Relaxed structures from a DFT study of N2 adsorbed on Si-terminated tetragonal WSi2(112)

They can include metastable forms and reference structures, such as a clean host or a free molecule. Learned potentials proposed many of the starting structures, and made any amorphous part.

A slab (N2Si60W24), relaxed in rev-vdW-DF2 with the first 48 atoms held:
86
Lattice="12.8777 0 0 -3.2607 9.6582 0 0 0 25" pbc="T T F"
Si 3.079 3.092 6
Si 9.518 3.092 6
Si -0.154 6.311 6
Si 6.285 6.311 6
Si 3.051 9.531 6
Si 9.49 9.531 6
Si 5.51 2.3 6.67
Si 11.949 2.3 6.67
Si 2.276 5.519 6.67
Si 8.715 5.519 6.67
Si -0.957 8.739 6.67
Si 5.482 8.739 6.67
W 1.479 1.485 7.322
W 7.918 1.485 7.322
W 4.685 4.705 7.322
W 11.124 4.705 7.322
W 1.451 7.924 7.322
W 7.89 7.924 7.322
Si 3.887 0.671 7.973
Si 10.326 0.671 7.973
Si 0.654 3.89 7.973
Si 7.093 3.89 7.973
Si 3.86 7.109 7.973
Si 10.299 7.109 7.973
Si 3.085 3.098 8.643
Si 9.524 3.098 8.643
Si -0.148 6.317 8.643
Si 6.29 6.317 8.643
Si 3.057 9.537 8.643
Si 9.496 9.537 8.643
W 5.493 2.283 9.294
W 11.932 2.283 9.294
W 2.26 5.503 9.294
W 8.699 5.503 9.294
W -0.973 8.722 9.294
W 5.465 8.722 9.294
Si 1.462 1.468 9.946
Si 7.901 1.468 9.946
Si 4.668 4.688 9.946
Si 11.107 4.688 9.946
Si 1.435 7.907 9.946
Si 7.874 7.907 9.946
Si 3.893 0.676 10.616
Si 10.332 0.676 10.616
Si 0.66 3.896 10.616
Si 7.099 3.896 10.616
Si 3.866 7.115 10.616
Si 10.304 7.115 10.616
W 3.077 3.09 11.269
W 9.516 3.09 11.271
W -0.156 6.309 11.27
W 6.282 6.309 11.27
W 3.05 9.529 11.27
W 9.488 9.529 11.269
Si 5.504 2.299 11.881
Si 11.943 2.299 11.881
Si 2.272 5.518 11.881
Si 8.711 5.518 11.88
Si -0.962 8.738 11.882
Si 5.477 8.738 11.881
Si 1.464 1.456 12.764
Si 7.903 1.457 12.764
Si 4.669 4.676 12.766
Si 11.109 4.676 12.768
Si 1.437 7.896 12.762
Si 7.875 7.896 12.763
W 3.917 0.703 13.177
W 10.356 0.704 13.177
W 0.685 3.923 13.175
W 7.123 3.923 13.177
W 3.889 7.142 13.177
W 10.329 7.143 13.175
Si 3.087 3.056 13.885
Si 9.526 3.056 13.888
Si -0.145 6.275 13.884
Si 6.292 6.275 13.885
Si 3.059 9.493 13.885
Si 9.498 9.493 13.885
Si -0.741 2.224 14.387
Si 5.697 2.224 14.387
Si 2.454 5.449 14.389
Si 8.892 5.452 14.385
Si -0.77 8.661 14.389
Si 5.667 8.666 14.387
N 11.127 4.678 17.246
N -0.934 5.416 17.22

A slab (N2Si60W24), relaxed in rev-vdW-DF2 with the first 48 atoms held:
86
Lattice="12.8777 0 0 -3.2607 9.6582 0 0 0 25" pbc="T T F"
Si 3.079 3.092 6
Si 9.518 3.092 6
Si -0.154 6.311 6
Si 6.285 6.311 6
Si 3.051 9.531 6
Si 9.49 9.531 6
Si 5.51 2.3 6.67
Si 11.949 2.3 6.67
Si 2.276 5.519 6.67
Si 8.715 5.519 6.67
Si -0.957 8.739 6.67
Si 5.482 8.739 6.67
W 1.479 1.485 7.322
W 7.918 1.485 7.322
W 4.685 4.705 7.322
W 11.124 4.705 7.322
W 1.451 7.924 7.322
W 7.89 7.924 7.322
Si 3.887 0.671 7.973
Si 10.326 0.671 7.973
Si 0.654 3.89 7.973
Si 7.093 3.89 7.973
Si 3.86 7.109 7.973
Si 10.299 7.109 7.973
Si 3.085 3.098 8.643
Si 9.524 3.098 8.643
Si -0.148 6.317 8.643
Si 6.29 6.317 8.643
Si 3.057 9.537 8.643
Si 9.496 9.537 8.643
W 5.493 2.283 9.294
W 11.932 2.283 9.294
W 2.26 5.503 9.294
W 8.699 5.503 9.294
W -0.973 8.722 9.294
W 5.465 8.722 9.294
Si 1.462 1.468 9.946
Si 7.901 1.468 9.946
Si 4.668 4.688 9.946
Si 11.107 4.688 9.946
Si 1.435 7.907 9.946
Si 7.874 7.907 9.946
Si 3.893 0.676 10.616
Si 10.332 0.676 10.616
Si 0.66 3.896 10.616
Si 7.099 3.896 10.616
Si 3.866 7.115 10.616
Si 10.304 7.115 10.616
W 3.077 3.09 11.27
W 9.516 3.09 11.27
W -0.156 6.309 11.27
W 6.283 6.31 11.269
W 3.049 9.529 11.271
W 9.489 9.529 11.269
Si 5.505 2.299 11.88
Si 11.944 2.299 11.881
Si 2.271 5.519 11.881
Si 8.71 5.519 11.882
Si -0.962 8.738 11.881
Si 5.477 8.738 11.881
Si 1.463 1.456 12.766
Si 7.903 1.457 12.767
Si 4.669 4.676 12.763
Si 11.109 4.677 12.762
Si 1.437 7.896 12.765
Si 7.876 7.895 12.764
W 3.917 0.704 13.177
W 10.357 0.704 13.175
W 0.683 3.923 13.177
W 7.123 3.924 13.175
W 3.889 7.142 13.177
W 10.328 7.142 13.177
Si 3.086 3.056 13.885
Si 9.527 3.056 13.883
Si -0.146 6.274 13.885
Si 6.293 6.274 13.885
Si 3.06 9.495 13.888
Si 9.498 9.495 13.885
Si -0.751 2.229 14.389
Si 5.687 2.232 14.385
Si 2.461 5.446 14.388
Si 8.902 5.442 14.389
Si -0.77 8.664 14.387
Si 5.671 8.662 14.387
N 7.93 1.48 17.243
N 8.743 2.223 17.21

A slab (N2Si60W24), relaxed in rev-vdW-DF2 with the first 48 atoms held:
86
Lattice="12.8777 0 0 -3.2607 9.6582 0 0 0 25" pbc="T T F"
Si 3.079 3.092 6
Si 9.518 3.092 6
Si -0.154 6.311 6
Si 6.285 6.311 6
Si 3.051 9.531 6
Si 9.49 9.531 6
Si 5.51 2.3 6.67
Si 11.949 2.3 6.67
Si 2.276 5.519 6.67
Si 8.715 5.519 6.67
Si -0.957 8.739 6.67
Si 5.482 8.739 6.67
W 1.479 1.485 7.322
W 7.918 1.485 7.322
W 4.685 4.705 7.322
W 11.124 4.705 7.322
W 1.451 7.924 7.322
W 7.89 7.924 7.322
Si 3.887 0.671 7.973
Si 10.326 0.671 7.973
Si 0.654 3.89 7.973
Si 7.093 3.89 7.973
Si 3.86 7.109 7.973
Si 10.299 7.109 7.973
Si 3.085 3.098 8.643
Si 9.524 3.098 8.643
Si -0.148 6.317 8.643
Si 6.29 6.317 8.643
Si 3.057 9.537 8.643
Si 9.496 9.537 8.643
W 5.493 2.283 9.294
W 11.932 2.283 9.294
W 2.26 5.503 9.294
W 8.699 5.503 9.294
W -0.973 8.722 9.294
W 5.465 8.722 9.294
Si 1.462 1.468 9.946
Si 7.901 1.468 9.946
Si 4.668 4.688 9.946
Si 11.107 4.688 9.946
Si 1.435 7.907 9.946
Si 7.874 7.907 9.946
Si 3.893 0.676 10.616
Si 10.332 0.676 10.616
Si 0.66 3.896 10.616
Si 7.099 3.896 10.616
Si 3.866 7.115 10.616
Si 10.304 7.115 10.616
W 3.077 3.09 11.271
W 9.516 3.09 11.27
W -0.156 6.309 11.27
W 6.283 6.309 11.27
W 3.049 9.529 11.27
W 9.488 9.529 11.27
Si 5.504 2.299 11.881
Si 11.943 2.299 11.881
Si 2.272 5.518 11.88
Si 8.711 5.518 11.881
Si -0.962 8.738 11.881
Si 5.477 8.738 11.882
Si 1.464 1.457 12.764
Si 7.903 1.456 12.765
Si 4.67 4.676 12.767
Si 11.108 4.676 12.765
Si 1.436 7.896 12.763
Si 7.876 7.896 12.762
W 3.917 0.704 13.177
W 10.356 0.703 13.177
W 0.684 3.923 13.177
W 7.124 3.923 13.175
W 3.89 7.143 13.175
W 10.328 7.142 13.177
Si 3.087 3.056 13.888
Si 9.526 3.056 13.885
Si -0.147 6.275 13.885
Si 6.294 6.275 13.883
Si 3.059 9.493 13.885
Si 9.498 9.493 13.886
Si -0.742 2.224 14.387
Si 5.698 2.223 14.386
Si 8.895 5.448 14.388
Si 2.454 5.452 14.385
Si -0.772 8.666 14.387
Si 5.668 8.661 14.389
N 4.687 4.708 17.249
N 5.529 5.419 17.224

A slab (N2Si60W24), relaxed in rev-vdW-DF2 with the first 48 atoms held:
86
Lattice="12.8777 0 0 -3.2607 9.6582 0 0 0 25" pbc="T T F"
Si 3.079 3.092 6
Si 9.518 3.092 6
Si -0.154 6.311 6
Si 6.285 6.311 6
Si 3.051 9.531 6
Si 9.49 9.531 6
Si 5.51 2.3 6.67
Si 11.949 2.3 6.67
Si 2.276 5.519 6.67
Si 8.715 5.519 6.67
Si -0.957 8.739 6.67
Si 5.482 8.739 6.67
W 1.479 1.485 7.322
W 7.918 1.485 7.322
W 4.685 4.705 7.322
W 11.124 4.705 7.322
W 1.451 7.924 7.322
W 7.89 7.924 7.322
Si 3.887 0.671 7.973
Si 10.326 0.671 7.973
Si 0.654 3.89 7.973
Si 7.093 3.89 7.973
Si 3.86 7.109 7.973
Si 10.299 7.109 7.973
Si 3.085 3.098 8.643
Si 9.524 3.098 8.643
Si -0.148 6.317 8.643
Si 6.29 6.317 8.643
Si 3.057 9.537 8.643
Si 9.496 9.537 8.643
W 5.493 2.283 9.294
W 11.932 2.283 9.294
W 2.26 5.503 9.294
W 8.699 5.503 9.294
W -0.973 8.722 9.294
W 5.465 8.722 9.294
Si 1.462 1.468 9.946
Si 7.901 1.468 9.946
Si 4.668 4.688 9.946
Si 11.107 4.688 9.946
Si 1.435 7.907 9.946
Si 7.874 7.907 9.946
Si 3.893 0.676 10.616
Si 10.332 0.676 10.616
Si 0.66 3.896 10.616
Si 7.099 3.896 10.616
Si 3.866 7.115 10.616
Si 10.304 7.115 10.616
W 3.077 3.09 11.27
W 9.516 3.09 11.27
W -0.156 6.309 11.27
W 6.283 6.309 11.269
W 3.049 9.529 11.271
W 9.489 9.528 11.269
Si 5.505 2.299 11.88
Si 11.944 2.298 11.881
Si 2.271 5.519 11.881
Si 8.71 5.518 11.882
Si -0.962 8.738 11.881
Si 5.477 8.738 11.881
Si 1.463 1.456 12.766
Si 7.903 1.457 12.768
Si 4.669 4.676 12.763
Si 11.109 4.676 12.763
Si 1.437 7.895 12.765
Si 7.876 7.894 12.765
W 3.917 0.703 13.177
W 10.357 0.703 13.175
W 0.684 3.922 13.177
W 7.123 3.923 13.175
W 3.889 7.142 13.177
W 10.328 7.142 13.177
Si 3.086 3.055 13.885
Si 9.527 3.055 13.883
Si -0.146 6.273 13.885
Si 6.292 6.273 13.885
Si 3.06 9.494 13.887
Si 9.499 9.494 13.885
Si -0.751 2.228 14.389
Si 5.687 2.232 14.385
Si 2.461 5.446 14.387
Si 8.901 5.442 14.39
Si -0.77 8.663 14.387
Si 5.671 8.662 14.386
N 7.933 1.464 17.235
N 8.743 2.211 17.219
